Relaxed surfaces of ZrGa3 (I4/mmm)

Miller indices refer to the conventional cell with roughly a = 3.9 Å, c = 17.2 Å. A slab's termination, or an adsorbate's site, needn't be the most stable one. Unless it was free, the lattice is the bulk crystal's, which may come from another functional.

A (114) slab (30 Ga and 10 Zr atoms), relaxed in LDA:
40
Lattice="5.5003 0 0 2.7501 10.1971 0 0 0 24.3849" pbc="T T F"
Ga 4.124 9.533 7.247
Ga 6.877 9.533 7.247
Ga 2.75 1.944 7.339
Ga 2.75 7.056 7.277
Zr 5.5 1.777 7.604
Ga 1.351 4.374 7.715
Ga 4.149 4.374 7.715
Zr 5.5 7.045 7.694
Ga 5.5 0.211 9.739
Zr 2.75 0.262 9.806
Ga 4.111 8.005 9.78
Ga 6.889 8.005 9.78
Ga 1.366 2.831 9.924
Ga 4.134 2.831 9.924
Ga 5.5 5.427 9.914
Zr 2.75 5.541 9.981
Zr 2.75 8.92 12.05
Ga 1.354 1.39 12.192
Ga 4.147 1.39 12.192
Ga 2.75 3.939 12.231
Ga 4.125 6.489 12.192
Ga 6.875 6.489 12.192
Ga 5.5 9.038 12.154
Zr 5.5 4.057 12.335
Zr 5.5 7.436 14.404
Ga 2.75 7.55 14.47
Ga 4.116 10.146 14.461
Ga 6.885 10.146 14.461
Zr 2.75 2.518 14.579
Ga 5.5 2.569 14.646
Ga 1.361 4.972 14.604
Ga 4.139 4.972 14.604
Zr 2.75 5.932 16.691
Ga 4.101 8.603 16.67
Ga 6.899 8.603 16.67
Zr 5.5 1.003 16.781
Ga 2.75 0.836 17.046
Ga 1.374 3.444 17.138
Ga 4.126 3.444 17.138
Ga 5.5 5.921 17.108

A (001) slab (12 Ga and 4 Zr atoms), relaxed in LDA with the first 8 atoms held:
16
Lattice="3.8893 0 0 0 3.8893 0 0 0 30.0064" pbc="T T F"
Ga 1.945 0 11.793
Ga 0 1.945 11.793
Zr 1.945 1.945 13.827
Ga 0 0 13.92
Ga 1.945 0 16.086
Ga 0 1.945 16.086
Zr 0 0 18.346
Ga 1.945 1.945 18.253
Ga 1.945 0 7.515
Ga 0 1.945 7.515
Ga 0 0 9.588
Zr 1.945 1.945 9.811
Ga 1.945 0 20.373
Ga 0 1.945 20.373
Zr 0 0 22.273
Ga 1.945 1.945 22.646

A (116) slab (72 Ga and 24 Zr atoms), relaxed in LDA:
96
Lattice="5.5003 0 0 0 23.8157 0 0 0 26.8983" pbc="T T F"
Ga 1.289 4.373 7.826
Ga 4.211 4.373 7.826
Ga 2.75 6.889 7.818
Ga 2.75 18.806 8.011
Zr 0 6.83 8.224
Ga 1.371 9.288 8.238
Ga 4.129 9.288 8.238
Zr 0 18.675 8.192
Ga 1.375 21.123 8.178
Ga 4.125 21.123 8.178
Ga 0 23.497 8.682
Ga 0 11.737 8.804
Zr 2.75 23.42 8.985
Zr 2.75 11.537 9.08
Ga 1.345 2.098 9.299
Ga 4.155 2.098 9.299
Ga 0 16.261 9.553
Ga 1.426 13.98 9.65
Ga 4.075 13.98 9.65
Zr 2.75 16.635 10.031
Zr 2.75 4.798 10.159
Ga 0 4.859 10.182
Ga 1.365 19.07 10.425
Ga 4.135 19.07 10.425
Ga 1.398 7.264 10.476
Ga 4.103 7.264 10.476
Ga 2.75 21.424 10.765
Zr 0 9.639 10.945
Ga 2.75 9.62 10.916
Zr 0 21.486 10.871
Ga 1.354 0.178 11.408
Ga 4.147 0.178 11.408
Ga 1.383 12.107 11.563
Ga 4.118 12.107 11.563
Ga 2.75 2.528 11.726
Zr 0 2.829 12.021
Ga 2.75 14.689 12.04
Zr 0 14.736 12.116
Ga 1.349 17.144 12.37
Ga 4.151 17.144 12.37
Ga 1.403 5.256 12.525
Ga 4.097 5.256 12.525
Zr 2.75 19.536 12.781
Zr 2.75 7.674 12.872
Ga 0 19.675 12.917
Ga 0 7.774 12.989
Ga 1.392 22.156 13.378
Ga 4.108 22.156 13.378
Ga 1.392 10.232 13.52
Ga 4.108 10.232 13.52
Ga 0 0.798 13.91
Zr 2.75 0.898 14.027
Ga 0 12.713 13.982
Zr 2.75 12.851 14.117
Ga 1.403 3.317 14.373
Ga 4.097 3.317 14.373
Ga 1.349 15.244 14.528
Ga 4.151 15.244 14.528
Zr 0 17.652 14.782
Zr 0 5.743 14.877
Ga 2.75 17.698 14.858
Ga 2.75 6.044 15.173
Ga 1.383 20.28 15.336
Ga 4.118 20.28 15.336
Ga 1.354 8.394 15.491
Ga 4.147 8.394 15.491
Zr 0 10.902 16.028
Zr 0 22.749 15.953
Ga 2.75 22.767 15.982
Ga 2.75 10.963 16.133
Ga 1.398 1.308 16.422
Ga 4.103 1.308 16.422
Ga 1.365 13.318 16.473
Ga 4.135 13.318 16.473
Ga 0 3.713 16.716
Zr 2.75 3.774 16.74
Zr 2.75 15.752 16.867
Ga 1.426 18.407 17.248
Ga 4.075 18.407 17.248
Ga 0 16.126 17.345
Ga 1.345 6.474 17.6
Ga 4.155 6.474 17.6
Zr 2.75 20.851 17.819
Zr 2.75 8.968 17.913
Ga 0 20.65 18.094
Ga 0 8.89 18.216
Zr 0 1.742 18.674
Ga 1.375 11.265 18.72
Ga 4.125 11.265 18.72
Zr 0 13.713 18.706
Ga 1.371 23.1 18.66
Ga 4.129 23.1 18.66
Ga 2.75 13.582 18.887
Ga 2.75 1.683 19.081
Ga 1.289 4.199 19.072
Ga 4.211 4.199 19.072

A (112) slab (48 Ga and 16 Zr atoms), relaxed in LDA:
64
Lattice="5.5003 0 0 0 18.0322 0 0 0 25.4763" pbc="T T F"
Ga 1.395 4.358 7.924
Ga 4.106 4.358 7.924
Ga 2.75 1.916 7.959
Ga 2.75 11.074 8.032
Zr 0 11.029 8.232
Zr 0 1.974 8.285
Ga 1.371 17.588 8.507
Ga 4.13 17.588 8.507
Ga 1.38 8.659 8.568
Ga 4.121 8.659 8.568
Ga 0 6.39 9.09
Ga 0 15.254 9.186
Zr 2.75 6.321 9.462
Zr 2.75 15.344 9.53
Ga 1.371 12.786 9.911
Ga 4.129 12.786 9.911
Ga 1.359 3.56 10.373
Ga 4.141 3.56 10.373
Ga 0 1.039 10.759
Zr 2.75 1.074 10.809
Zr 2.75 10.108 10.8
Ga 0 10.167 10.755
Ga 1.367 7.775 11.355
Ga 4.134 7.775 11.355
Ga 1.368 16.786 11.373
Ga 4.132 16.786 11.373
Ga 2.75 5.335 12.049
Ga 2.75 14.338 12.04
Zr 0 5.466 12.134
Zr 0 14.49 12.125
Ga 1.377 11.911 12.563
Ga 4.123 11.911 12.563
Ga 1.377 2.766 12.913
Ga 4.123 2.766 12.913
Zr 0 9.211 13.342
Zr 0 0.187 13.351
Ga 2.75 0.339 13.436
Ga 2.75 9.341 13.427
Ga 1.367 6.902 14.122
Ga 4.134 6.902 14.122
Ga 1.368 15.923 14.103
Ga 4.132 15.923 14.103
Ga 0 4.51 14.721
Zr 2.75 4.569 14.676
Ga 0 13.638 14.717
Zr 2.75 13.602 14.667
Ga 1.359 11.117 15.104
Ga 4.141 11.117 15.104
Ga 1.371 1.891 15.565
Ga 4.129 1.891 15.565
Zr 2.75 17.365 15.946
Zr 2.75 8.356 16.014
Ga 0 17.455 16.29
Ga 0 8.287 16.387
Ga 1.38 6.018 16.908
Ga 4.121 6.018 16.908
Ga 1.371 15.121 16.97
Ga 4.13 15.121 16.97
Zr 0 3.648 17.244
Zr 0 12.703 17.192
Ga 2.75 3.603 17.444
Ga 2.75 12.761 17.517
Ga 1.395 10.319 17.552
Ga 4.106 10.319 17.552
